Relaxed structures from a DFT study of N on O's site in amorphous In-Ga-Zn oxide (In:Ga:Zn = 2:3:1)

They can include metastable forms and reference structures, such as a clean host or a free molecule. Learned potentials proposed many of the starting structures, and made any amorphous part.

A periodic cell (Ga36In24NO101Zn12, charge +1), relaxed in r2SCAN:
174
Lattice="13.0269 0 0 0 13.0269 0 0 0 13.0269" pbc="T T T"
O 0.81 0.508 0.047
O 9.519 1.695 0.003
O 6.508 6.361 0.115
Ga 9.525 8.766 0.156
Ga 3.911 9.776 0.168
O 11.232 9.605 0.374
O 3.225 8.068 0.543
Ga 9.965 0.029 0.553
O 5.542 10.679 0.61
O 3.313 0.265 0.803
Ga 1.965 12.011 0.841
O 8.478 12.068 0.974
In 4.334 3.973 1.08
O 6.006 2.591 1.182
Zn 6.77 9.204 1.241
Ga 4.879 12.391 1.176
In 10.009 3.319 1.297
O 0.593 6.359 1.315
O 12.09 2.89 1.423
O 2.44 3.148 1.357
Ga 12.623 4.762 1.394
In 12.755 0.92 1.854
Ga 6.58 6.236 1.945
O 9.278 8.103 1.873
O 3.382 10.98 1.878
O 0.518 11.713 2.006
O 10.825 0.281 2.188
O 10.837 5.118 2.183
In 12.254 10.053 2.152
Zn 3.846 7.502 2.254
O 5.857 7.916 2.409
O 8.143 5.529 2.544
O 6.136 12.995 2.502
O 5.317 5.026 2.625
Ga 7.668 11.895 2.637
Ga 6.715 1.79 2.658
O 8.596 2.395 2.696
Ga 9.728 6.502 2.818
O 0.745 8.924 2.938
Ga 1.741 3.067 3.034
O 7.423 10.074 3.02
O 2.903 6.05 3.058
O 0.525 4.439 3.183
O 1.079 1.362 3.345
In 0.994 6.834 3.347
O 10.638 10.159 3.41
In 2.283 10.251 3.432
Ga 9.042 9.221 3.549
O 3.568 8.645 3.85
In 9.941 1.083 4.047
Ga 4.073 5.033 4.02
O 12.077 6.618 3.995
Zn 5.564 9.259 3.993
In 7.995 4.035 4.078
O 8.403 12.65 4.113
O 6.224 2.739 4.151
O 3.2 3.389 4.202
In 11.792 4.546 4.305
O 9.451 7.59 4.344
O 11.325 2.533 4.61
O 9.79 4.855 4.887
O 1.37 11.223 4.962
In 1.01 0.238 5.134
Zn 11.378 7.894 5.135
O 5.006 10.78 5.068
O 3.277 0.469 5.173
Zn 10.793 10.88 5.203
O 8.615 2.262 5.522
O 7.135 5.297 5.462
O 1.574 7.24 5.523
Ga 3.411 7.771 5.539
O 8.822 10.123 5.547
O 4.309 5.91 5.614
N 10.839 12.743 5.598
Ga 3.187 2.242 5.652
Ga 4.638 12.432 5.685
O 5.335 8.254 5.837
Zn 8.998 6.26 6.048
In 7.809 11.997 6.031
O 6.194 0.275 6.102
O 11.977 9.541 6.056
O 12.246 12.946 6.143
O 1.418 2.05 6.17
In 6.639 2.313 6.185
Ga 6.198 6.615 6.286
In 10.251 3.199 6.396
O 12.172 4.386 6.611
In 0.996 9.962 6.601
O 2.98 9.259 6.657
O 4.537 2.714 6.838
O 10.686 7.163 6.806
O 7.738 7.494 6.938
Ga 4.813 9.834 6.9
O 1.985 4.584 6.968
Ga 8.014 9.243 7.016
Ga 0.597 3.367 7.141
Ga 1.472 6.349 7.134
O 6.669 10.528 7.279
O 4.266 11.696 7.45
Ga 10.576 0.104 7.453
In 4.019 4.846 7.589
O 9.44 4.705 7.725
O 1.174 11.727 7.819
O 10.847 1.841 7.864
O 5.852 5.782 7.922
O 8.672 12.748 7.911
O 3.092 6.765 7.96
In 11.106 8.865 7.95
O 7.116 2.793 8.178
In 11.297 5.728 8.197
O 0.204 6.743 8.366
O 9.199 9.569 8.409
Ga 2.824 12.161 8.502
O 13.01 9.468 8.61
O 2.899 1.003 8.659
Ga 4.543 1.942 8.653
O 11.152 11.835 8.697
O 4.878 9.036 8.758
Zn 5.814 11.787 8.756
O 0.403 2.902 8.897
Ga 8.245 4.058 8.946
O 5.677 0.631 9.17
Ga 12.908 11.534 9.163
O 4.145 3.605 9.285
Ga 3.645 7.792 9.358
In 7.682 1.164 9.51
Ga 1.455 1.601 9.635
Zn 11.161 2.628 9.57
Ga 6.37 6.383 9.563
O 10.816 7.424 9.572
In 9.187 11.335 9.57
Ga 0.434 7.971 9.747
O 9.203 2.733 9.95
O 11.503 4.688 9.982
O 0.421 0.126 10.082
O 7.21 7.948 10.083
O 3.123 11.372 10.065
O 7.624 5.224 10.226
Zn 9.137 8.25 10.239
O 2.176 8.543 10.23
O 6.774 10.9 10.212
O 4.642 6.484 10.344
Ga 5.952 9.278 10.303
O 1.663 5.426 10.94
Ga 1.963 10.312 10.9
O 0.085 10.688 10.891
O 8.527 12.79 10.883
O 10.055 9.986 10.953
In 0.18 3.9 11.052
In 3.433 4.343 11.055
O 1.872 2.553 11.173
O 11.932 2.177 11.274
O 7.054 2.317 11.284
In 11.298 6.329 11.428
O 12.996 7.619 11.481
Ga 12.584 0.554 11.69
O 4.797 8.945 11.683
Ga 8.767 2.774 11.755
Ga 11.528 10.564 11.856
O 9.528 7.249 12.074
Zn 8.068 5.824 12.151
In 7.272 11.593 12.223
O 4.282 2.797 12.26
Zn 4.844 7.041 12.331
O 11.287 12.378 12.374
Ga 5.829 1.827 12.503
O 12.247 4.914 12.606
In 1.664 6.715 12.637
O 2.314 10.605 12.648
O 5.83 0.027 12.676
O 9.111 4.303 12.679
O 3.653 5.511 12.833
O 7.926 9.588 12.806
Zn 2.518 1.795 12.905

A periodic cell (Ga36In24NO101Zn12, charge +1), relaxed in HSE06:
174
Lattice="13.0269 0 0 0 13.0269 0 0 0 13.0269" pbc="T T T"
O 9.523 1.699 0.008
O 0.801 0.514 0.067
O 6.521 6.377 0.125
Ga 9.525 8.762 0.153
Ga 3.894 9.757 0.168
O 11.23 9.608 0.366
O 3.218 8.041 0.534
Ga 9.97 0.041 0.568
O 5.511 10.668 0.629
O 3.316 0.224 0.796
Ga 1.963 11.981 0.86
O 8.482 12.082 0.969
In 4.34 3.959 1.071
O 5.998 2.58 1.185
Ga 4.893 12.384 1.167
In 9.992 3.32 1.308
O 0.6 6.338 1.312
Zn 6.767 9.222 1.251
O 12.063 2.895 1.415
O 2.469 3.126 1.371
Ga 12.598 4.764 1.392
In 12.747 0.936 1.854
O 9.282 8.099 1.865
O 3.34 10.947 1.89
Ga 6.567 6.235 1.951
O 0.495 11.703 1.992
In 12.251 10.047 2.139
O 10.827 0.302 2.197
O 10.824 5.124 2.188
Zn 3.842 7.502 2.258
O 5.855 7.918 2.417
O 6.147 13.002 2.492
O 5.289 5.032 2.61
O 8.124 5.528 2.559
Ga 7.681 11.907 2.636
Ga 6.717 1.801 2.667
O 8.592 2.406 2.705
Ga 9.704 6.496 2.812
O 0.722 8.912 2.937
Ga 1.744 3.066 3.034
O 7.449 10.086 3.016
O 2.893 6.056 3.068
O 0.509 4.416 3.166
O 1.068 1.364 3.336
In 0.992 6.824 3.34
In 2.256 10.225 3.441
O 10.649 10.164 3.4
Ga 9.06 9.226 3.528
O 3.552 8.641 3.859
Ga 4.061 5.035 4.02
O 12.112 6.592 4.026
Zn 5.54 9.249 4.004
In 9.946 1.082 4.065
In 8.003 4.037 4.1
O 8.407 12.659 4.117
O 6.24 2.744 4.168
O 3.193 3.391 4.209
In 11.793 4.544 4.307
O 9.478 7.603 4.326
O 11.302 2.55 4.608
O 9.796 4.859 4.888
O 1.38 11.228 4.964
In 1.025 0.242 5.114
Zn 11.392 7.886 5.134
O 5.003 10.773 5.085
O 3.285 0.473 5.176
Zn 10.798 10.882 5.202
O 7.158 5.361 5.423
O 8.615 2.28 5.526
O 1.589 7.208 5.524
Ga 3.402 7.767 5.548
O 4.313 5.899 5.614
O 8.829 10.14 5.554
N 10.876 12.756 5.596
Ga 3.193 2.244 5.655
Ga 4.631 12.424 5.693
O 5.314 8.25 5.849
Zn 8.997 6.285 6.032
In 7.804 11.99 6.025
O 6.196 0.261 6.081
O 11.991 9.54 6.058
O 12.255 12.993 6.097
O 1.426 2.047 6.164
In 6.646 2.28 6.191
Ga 6.199 6.625 6.287
In 10.252 3.212 6.394
O 12.182 4.376 6.614
In 0.994 9.985 6.611
O 2.962 9.26 6.657
O 4.543 2.706 6.843
O 10.693 7.159 6.807
O 7.733 7.519 6.93
Ga 4.803 9.834 6.904
O 1.995 4.573 6.998
Ga 8.02 9.261 7.021
Ga 0.605 3.357 7.145
Ga 1.482 6.337 7.136
O 6.67 10.534 7.277
Ga 10.566 0.119 7.436
O 4.256 11.699 7.457
In 4.028 4.851 7.596
O 9.46 4.702 7.736
O 1.172 11.721 7.838
O 10.826 1.851 7.857
O 5.858 5.781 7.914
In 11.113 8.852 7.939
O 8.677 12.745 7.886
O 3.098 6.761 7.959
O 7.149 2.79 8.165
In 11.31 5.727 8.19
O 0.212 6.746 8.359
O 9.222 9.584 8.397
Ga 2.82 12.166 8.513
O 12.993 9.472 8.607
O 2.892 1.004 8.678
Ga 4.526 1.943 8.652
O 11.159 11.872 8.692
O 4.871 9.051 8.761
Zn 5.809 11.785 8.768
O 0.399 2.887 8.894
Ga 8.26 4.059 8.948
O 5.686 0.645 9.141
Ga 12.901 11.54 9.171
O 4.145 3.608 9.288
Ga 3.647 7.799 9.349
In 7.677 1.176 9.51
In 9.213 11.351 9.544
Ga 1.442 1.597 9.648
Zn 11.157 2.636 9.563
Ga 6.376 6.39 9.551
O 10.827 7.429 9.564
Ga 0.437 7.979 9.733
O 9.199 2.737 9.966
O 11.52 4.703 9.977
O 0.423 0.12 10.102
O 7.214 7.957 10.067
O 3.104 11.386 10.077
O 7.623 5.227 10.215
Zn 9.147 8.266 10.233
O 2.174 8.561 10.2
O 6.748 10.897 10.231
O 4.656 6.509 10.326
Ga 5.945 9.271 10.31
O 8.514 12.782 10.844
O 10.053 10.013 10.942
Ga 1.954 10.313 10.9
O 0.073 10.683 10.888
O 1.663 5.393 10.974
In 0.165 3.897 11.064
In 3.412 4.295 11.064
O 1.86 2.549 11.182
O 11.943 2.175 11.262
O 7.056 2.3 11.294
In 11.317 6.346 11.412
O 13.022 7.602 11.467
Ga 12.588 0.559 11.703
O 4.8 8.938 11.694
Ga 8.761 2.77 11.765
Ga 11.518 10.58 11.856
Zn 8.073 5.827 12.149
O 9.547 7.255 12.063
In 7.293 11.595 12.209
O 4.279 2.765 12.261
Zn 4.851 7.022 12.316
O 11.285 12.389 12.383
Ga 5.831 1.812 12.509
O 12.231 4.925 12.601
In 1.667 6.692 12.644
O 2.305 10.59 12.647
O 5.851 0.013 12.678
O 9.077 4.289 12.706
O 3.673 5.478 12.812
O 7.937 9.608 12.818
Zn 2.519 1.773 12.92

A periodic cell (Ga36In24NO101Zn12, net moment 1 μB), relaxed in r2SCAN:
174
Lattice="13.0269 0 0 0 13.0269 0 0 0 13.0269" pbc="T T T"
O 0.775 0.557 0.042
O 9.507 1.737 0.026
O 6.514 6.321 0.124
Ga 9.553 8.777 0.206
Ga 3.87 9.744 0.183
O 11.253 9.637 0.407
Ga 9.925 0.052 0.548
O 3.215 8.022 0.548
O 5.534 10.654 0.559
O 3.26 0.217 0.737
Ga 1.915 11.969 0.846
O 8.436 12.084 0.93
In 4.351 3.95 1.115
Ga 4.832 12.363 1.089
O 6.022 2.568 1.23
Zn 6.788 9.215 1.238
In 9.98 3.377 1.309
O 0.578 6.394 1.348
O 12.054 2.911 1.431
O 2.461 3.116 1.381
Ga 12.628 4.775 1.411
O 3.353 10.941 1.81
In 12.716 0.929 1.854
O 9.335 8.167 1.927
Ga 6.608 6.231 1.962
O 0.432 11.785 1.959
O 10.769 0.317 2.196
O 10.852 5.162 2.182
Zn 3.866 7.391 2.223
In 12.359 10.024 2.202
O 5.88 7.91 2.393
O 6.015 12.982 2.42
O 8.188 5.528 2.51
Ga 7.552 11.895 2.553
Ga 6.704 1.725 2.721
O 8.569 2.478 2.701
O 5.348 5.017 2.654
Ga 9.74 6.544 2.823
O 2.891 5.938 3.016
O 0.911 8.989 2.999
O 7.446 10.089 2.999
Ga 1.744 3.062 3.05
O 0.511 4.417 3.184
O 1.061 1.359 3.344
In 1.043 6.879 3.363
O 10.742 10.237 3.488
In 2.627 10.246 3.589
Ga 9.1 9.322 3.652
O 3.614 8.435 3.86
O 8.121 12.912 3.931
In 9.84 1.134 4.005
Ga 4.081 5.01 4.039
O 12.125 6.629 4.013
Zn 5.586 9.219 4.021
In 7.948 4.058 4.102
O 6.196 2.713 4.195
O 3.192 3.372 4.237
In 11.793 4.551 4.315
O 9.506 7.627 4.352
O 11.296 2.504 4.628
O 4.635 10.836 4.568
O 9.79 4.856 4.888
O 1.475 11.191 4.957
In 1.105 0.195 5.091
Zn 11.428 7.929 5.13
O 3.305 0.472 5.208
Zn 11.114 11.128 5.182
O 7.16 5.539 5.275
O 8.554 2.342 5.544
O 1.592 7.161 5.546
O 8.721 10.087 5.461
O 4.322 5.883 5.64
Ga 3.414 7.703 5.58
Ga 4.634 12.311 5.598
Ga 3.169 2.232 5.691
N 10.117 12.757 5.693
O 5.314 8.285 5.891
In 8.043 12.087 5.947
Zn 9.005 6.347 5.969
O 6.205 0.118 6.061
O 11.994 9.563 6.06
O 12.444 12.479 6.059
O 1.382 2.018 6.176
In 6.598 2.162 6.207
Ga 6.213 6.656 6.318
In 10.234 3.205 6.393
O 12.179 4.4 6.605
In 0.992 10.004 6.614
O 2.957 9.209 6.667
O 10.698 7.171 6.789
O 4.534 2.69 6.86
O 1.996 4.542 6.984
O 7.753 7.499 7.012
Ga 7.978 9.264 6.971
Ga 0.579 3.351 7.149
Ga 4.746 9.711 7.127
O 6.548 10.432 7.139
Ga 11.134 0.148 7.216
Ga 1.466 6.303 7.168
O 4.272 11.607 7.376
In 4.035 4.822 7.606
O 9.433 4.676 7.73
O 11.08 1.861 7.78
O 5.88 5.76 7.922
In 11.063 8.88 7.936
O 1.246 11.668 7.917
O 3.089 6.723 8.002
O 8.167 12.624 8.091
O 7.073 2.77 8.185
In 11.264 5.74 8.192
O 9.182 9.649 8.346
O 0.19 6.721 8.382
Zn 6.181 11.888 8.482
Ga 2.931 12.124 8.536
O 12.959 9.463 8.631
O 11.204 11.934 8.639
O 2.895 0.971 8.659
Ga 4.527 1.928 8.682
O 4.841 8.917 8.845
O 0.451 2.917 8.919
Ga 8.216 4.033 8.93
O 5.612 0.599 9.199
Ga 12.924 11.515 9.202
O 4.134 3.591 9.303
Zn 11.17 2.619 9.537
Ga 3.601 7.689 9.466
In 9.244 11.436 9.518
In 7.614 1.154 9.579
Ga 6.389 6.398 9.563
O 10.773 7.429 9.568
Ga 1.472 1.582 9.652
Ga 0.375 7.966 9.755
O 9.212 2.7 9.904
O 11.502 4.689 9.973
O 0.399 0.14 10.097
O 7.2 7.961 10.126
O 3.15 11.325 10.105
O 7.639 5.222 10.212
O 2.13 8.509 10.247
O 6.77 10.9 10.182
Zn 9.127 8.319 10.265
Ga 5.933 9.308 10.34
O 4.661 6.403 10.379
O 1.702 5.438 10.93
O 10.097 10.043 10.881
Ga 1.952 10.286 10.903
O 0.076 10.69 10.914
O 8.563 12.812 10.938
In 0.203 3.913 11.02
In 3.462 4.333 11.088
O 1.887 2.556 11.179
O 11.91 2.212 11.26
O 7.08 2.367 11.323
In 11.259 6.296 11.435
O 12.951 7.594 11.485
Ga 12.558 0.591 11.698
Ga 8.828 2.79 11.725
O 4.754 8.9 11.683
Ga 11.516 10.595 11.885
Zn 8.072 5.836 12.14
O 9.535 7.276 12.098
In 7.27 11.586 12.17
O 4.304 2.787 12.287
Zn 4.844 7.011 12.365
O 11.262 12.412 12.379
Ga 5.861 1.829 12.541
O 5.813 0.025 12.617
O 9.206 4.348 12.605
O 12.335 4.943 12.601
In 1.625 6.695 12.645
O 2.248 10.543 12.658
O 7.958 9.584 12.801
Zn 2.502 1.786 12.911
O 3.65 5.483 12.876

A periodic cell (Ga36In24NO101Zn12, net moment 1 μB), relaxed in HSE06:
174
Lattice="13.0269 0 0 0 13.0269 0 0 0 13.0269" pbc="T T T"
O 9.514 1.732 0.026
O 0.769 0.57 0.059
O 6.529 6.343 0.136
Ga 9.553 8.772 0.205
Ga 3.862 9.728 0.186
O 11.252 9.638 0.397
O 3.21 7.999 0.54
Ga 9.939 0.058 0.561
O 5.511 10.645 0.577
O 3.267 0.181 0.735
Ga 1.923 11.94 0.863
O 8.446 12.096 0.92
In 4.354 3.936 1.105
Ga 4.85 12.358 1.085
O 6.018 2.568 1.217
Zn 6.791 9.232 1.245
In 9.972 3.372 1.309
O 0.58 6.375 1.344
O 12.033 2.91 1.425
O 2.488 3.094 1.402
Ga 12.601 4.776 1.412
O 3.322 10.908 1.822
In 12.716 0.938 1.855
O 9.334 8.16 1.919
O 0.418 11.777 1.937
Ga 6.591 6.234 1.968
O 10.777 0.331 2.204
O 10.832 5.162 2.19
Zn 3.859 7.393 2.23
In 12.357 10.024 2.186
O 5.875 7.916 2.401
O 6.039 12.995 2.408
O 8.163 5.535 2.538
Ga 7.573 11.909 2.546
O 5.309 5.032 2.639
Ga 6.705 1.746 2.712
O 8.567 2.486 2.704
Ga 9.717 6.542 2.817
O 2.869 5.954 3.032
O 0.89 8.985 2.997
O 7.474 10.105 2.984
Ga 1.74 3.06 3.054
O 0.49 4.393 3.17
O 1.048 1.359 3.348
In 1.033 6.884 3.356
O 10.756 10.225 3.48
Ga 9.109 9.331 3.645
In 2.609 10.237 3.6
O 3.598 8.439 3.868
O 8.152 12.899 3.935
In 9.841 1.145 4.009
Ga 4.058 5.016 4.038
O 12.149 6.61 4.036
Zn 5.557 9.214 4.028
In 7.958 4.06 4.122
O 6.212 2.717 4.197
O 3.181 3.377 4.244
In 11.791 4.553 4.321
O 9.523 7.637 4.34
O 11.275 2.522 4.629
O 4.625 10.841 4.565
O 9.793 4.861 4.898
O 1.474 11.199 4.96
In 1.117 0.203 5.091
Zn 11.435 7.922 5.132
O 3.31 0.476 5.217
Zn 11.128 11.122 5.172
O 7.163 5.541 5.282
O 8.552 2.357 5.545
O 1.599 7.144 5.55
O 8.709 10.101 5.457
O 4.319 5.879 5.638
Ga 3.406 7.7 5.584
Ga 4.635 12.308 5.603
Ga 3.176 2.236 5.694
N 10.135 12.767 5.686
O 5.297 8.279 5.898
In 8.049 12.088 5.937
O 6.214 0.115 6.037
Zn 9.006 6.365 5.957
O 12.437 12.521 6.027
O 12.011 9.562 6.067
O 1.392 2.02 6.177
In 6.604 2.151 6.204
Ga 6.212 6.658 6.315
In 10.232 3.214 6.394
O 12.188 4.393 6.609
In 0.995 10.02 6.619
O 2.945 9.21 6.667
O 10.705 7.169 6.795
O 4.54 2.688 6.863
O 2.005 4.539 7.007
O 7.75 7.517 6.989
Ga 7.977 9.278 6.971
Ga 4.736 9.708 7.134
O 6.537 10.424 7.144
Ga 11.148 0.165 7.209
Ga 0.588 3.35 7.156
Ga 1.472 6.298 7.169
O 4.265 11.606 7.376
In 4.039 4.829 7.612
O 11.058 1.87 7.779
O 9.459 4.665 7.75
O 5.872 5.773 7.92
In 11.072 8.871 7.93
O 1.243 11.666 7.924
O 3.09 6.719 8.007
O 8.17 12.614 8.072
O 7.105 2.766 8.169
In 11.278 5.74 8.189
O 9.203 9.661 8.325
O 0.197 6.724 8.379
Zn 6.189 11.877 8.494
Ga 2.928 12.128 8.537
O 12.949 9.465 8.631
O 11.217 11.96 8.633
O 2.891 0.971 8.678
Ga 4.515 1.93 8.678
O 0.449 2.906 8.918
Ga 8.229 4.03 8.935
O 4.832 8.927 8.853
O 5.624 0.614 9.168
Ga 12.925 11.518 9.208
O 4.133 3.595 9.304
Zn 11.162 2.634 9.537
Ga 3.603 7.691 9.462
In 9.269 11.448 9.49
In 7.616 1.156 9.56
Ga 6.389 6.4 9.56
O 10.785 7.435 9.562
Ga 1.463 1.581 9.663
Ga 0.382 7.973 9.745
O 9.206 2.701 9.922
O 11.519 4.706 9.972
O 0.405 0.135 10.113
O 7.202 7.965 10.109
O 3.13 11.335 10.105
O 7.633 5.221 10.204
O 2.132 8.519 10.227
O 6.749 10.896 10.199
Zn 9.136 8.33 10.262
Ga 5.928 9.301 10.347
O 4.666 6.416 10.371
O 10.1 10.065 10.863
Ga 1.949 10.285 10.903
O 0.072 10.685 10.912
O 8.557 12.804 10.896
In 0.187 3.909 11.039
O 1.696 5.409 10.973
In 3.443 4.298 11.094
O 11.923 2.207 11.249
O 1.875 2.555 11.188
O 7.074 2.338 11.317
In 11.284 6.319 11.421
O 12.978 7.584 11.475
Ga 12.565 0.594 11.708
Ga 8.808 2.776 11.736
O 4.761 8.893 11.697
Ga 11.509 10.605 11.881
Zn 8.077 5.837 12.14
O 9.553 7.278 12.088
In 7.295 11.592 12.155
O 4.296 2.76 12.285
Zn 4.851 6.994 12.355
O 11.267 12.417 12.385
Ga 5.855 1.814 12.534
O 5.833 0.011 12.62
O 9.155 4.322 12.636
O 12.301 4.945 12.602
In 1.629 6.681 12.656
O 2.252 10.534 12.654
O 7.971 9.601 12.806
Zn 2.501 1.767 12.927
O 3.671 5.454 12.861

A periodic cell (Ga36In24NO101Zn12, charge -1), relaxed in r2SCAN:
174
Lattice="13.0269 0 0 0 13.0269 0 0 0 13.0269" pbc="T T T"
O 0.763 0.561 0.02
O 9.52 1.72 0.027
O 6.538 6.359 0.115
Ga 3.82 9.7 0.106
Ga 9.541 8.774 0.177
O 11.243 9.616 0.381
Ga 9.927 0.029 0.543
O 3.198 7.968 0.496
O 5.48 10.578 0.507
O 3.235 0.149 0.695
Ga 1.896 11.901 0.81
O 8.442 12.051 0.92
Ga 4.795 12.283 1.075
In 4.39 3.857 1.161
Zn 6.744 9.176 1.201
O 6.069 2.454 1.311
In 10.002 3.361 1.306
O 0.579 6.388 1.34
O 12.082 2.906 1.418
O 2.475 3.061 1.4
Ga 12.631 4.772 1.4
In 12.741 0.908 1.844
O 3.316 10.884 1.792
Ga 6.599 6.223 1.949
O 9.28 8.13 1.885
O 0.403 11.762 1.899
O 10.79 0.306 2.178
O 10.858 5.157 2.17
Zn 3.85 7.401 2.197
In 12.348 10.005 2.182
O 5.857 7.893 2.39
O 5.942 12.867 2.426
O 8.176 5.527 2.514
Ga 7.526 11.868 2.525
O 8.65 2.51 2.722
O 5.37 4.991 2.661
Ga 6.792 1.577 2.816
Ga 9.736 6.527 2.801
O 2.899 5.94 2.993
O 0.899 8.978 2.985
O 7.407 10.072 2.979
Ga 1.738 3.046 3.062
O 0.518 4.415 3.182
O 1.042 1.346 3.376
In 1.048 6.871 3.356
O 10.689 10.178 3.398
Ga 9.058 9.276 3.579
In 2.592 10.261 3.61
O 8.051 0.063 3.776
O 3.595 8.45 3.828
In 9.909 1.121 4.006
Ga 4.086 5.031 4.03
O 12.123 6.626 3.997
Zn 5.545 9.239 4.01
In 7.95 4.039 4.083
O 6.221 2.673 4.199
O 3.22 3.381 4.207
In 11.801 4.551 4.324
O 9.499 7.614 4.324
O 4.594 10.848 4.606
O 11.348 2.498 4.656
O 9.794 4.834 4.884
O 1.372 11.255 4.881
Zn 11.445 7.943 5.104
In 1.087 0.261 5.188
Zn 10.854 10.984 5.169
O 3.313 0.492 5.25
O 7.155 5.464 5.327
O 8.742 10.161 5.398
O 1.604 7.103 5.512
O 8.566 2.307 5.566
O 4.327 5.888 5.634
Ga 3.382 7.735 5.565
Ga 4.657 12.338 5.621
N 10.212 12.716 5.647
Ga 3.213 2.265 5.675
Zn 9.001 6.331 5.949
O 5.275 8.287 5.868
In 8.153 12.275 5.938
O 6.241 0.152 6.035
O 11.957 9.602 6.024
O 1.42 2.146 6.122
In 6.604 2.217 6.227
Ga 6.203 6.665 6.284
In 10.239 3.187 6.404
O 12.18 4.415 6.612
O 2.897 9.288 6.566
O 10.702 7.155 6.747
In 0.925 10.25 6.657
O 12.953 12.547 6.729
O 4.544 2.738 6.871
O 7.751 7.555 6.891
Ga 7.95 9.33 6.893
O 1.999 4.602 7.066
Ga 4.692 9.742 7.08
O 6.503 10.436 7.089
Ga 11.256 0.1 7.155
Ga 0.599 3.4 7.162
Ga 1.462 6.364 7.183
O 4.291 11.645 7.406
In 4.031 4.878 7.634
O 9.428 4.675 7.731
O 11.039 1.82 7.768
O 5.888 5.798 7.913
In 10.986 8.869 7.894
O 3.1 6.808 7.972
O 8.133 12.646 8.12
O 7.05 2.786 8.218
In 11.265 5.745 8.179
O 9.134 9.681 8.301
O 0.18 6.761 8.394
O 1.541 11.262 8.422
Zn 6.22 11.885 8.441
O 12.803 9.488 8.618
O 2.904 0.987 8.666
Ga 4.539 1.967 8.684
O 11.163 11.965 8.685
Ga 3.13 12.152 8.749
O 4.793 8.977 8.816
O 0.444 2.921 8.917
Ga 8.22 4.038 8.941
O 5.589 0.601 9.186
Ga 12.895 11.553 9.194
O 4.146 3.621 9.323
Zn 11.165 2.578 9.51
O 10.696 7.405 9.536
Ga 3.587 7.738 9.476
In 9.246 11.449 9.514
In 7.594 1.151 9.602
Ga 1.47 1.591 9.643
Ga 6.369 6.401 9.57
Ga 0.349 8.065 9.727
O 9.203 2.7 9.912
O 11.505 4.685 9.956
O 0.395 0.165 10.09
O 7.169 7.977 10.09
O 7.621 5.226 10.219
O 2.107 8.609 10.179
O 6.777 10.899 10.162
Zn 9.089 8.321 10.252
Ga 5.901 9.331 10.301
O 4.632 6.407 10.353
O 3.392 11.463 10.378
Ga 1.994 10.409 10.809
O 10.07 10.027 10.883
O 0.077 10.717 10.906
In 0.194 3.914 11.014
O 1.723 5.422 10.961
O 8.557 12.809 10.953
In 3.469 4.281 11.139
O 11.894 2.217 11.25
O 1.893 2.56 11.18
O 7.078 2.343 11.362
In 11.252 6.303 11.393
O 12.939 7.602 11.443
O 4.71 8.851 11.616
Ga 12.537 0.591 11.689
Ga 8.832 2.772 11.733
Ga 11.52 10.579 11.858
Zn 8.082 5.825 12.141
O 9.528 7.267 12.08
In 7.274 11.559 12.153
O 4.327 2.711 12.329
Zn 4.837 6.966 12.345
O 11.251 12.398 12.36
Ga 5.895 1.767 12.606
O 9.204 4.333 12.61
O 12.329 4.961 12.587
In 1.588 6.71 12.623
O 2.177 10.469 12.627
O 5.819 12.993 12.632
O 7.936 9.566 12.787
Zn 2.502 1.745 12.909
O 3.725 5.407 12.905
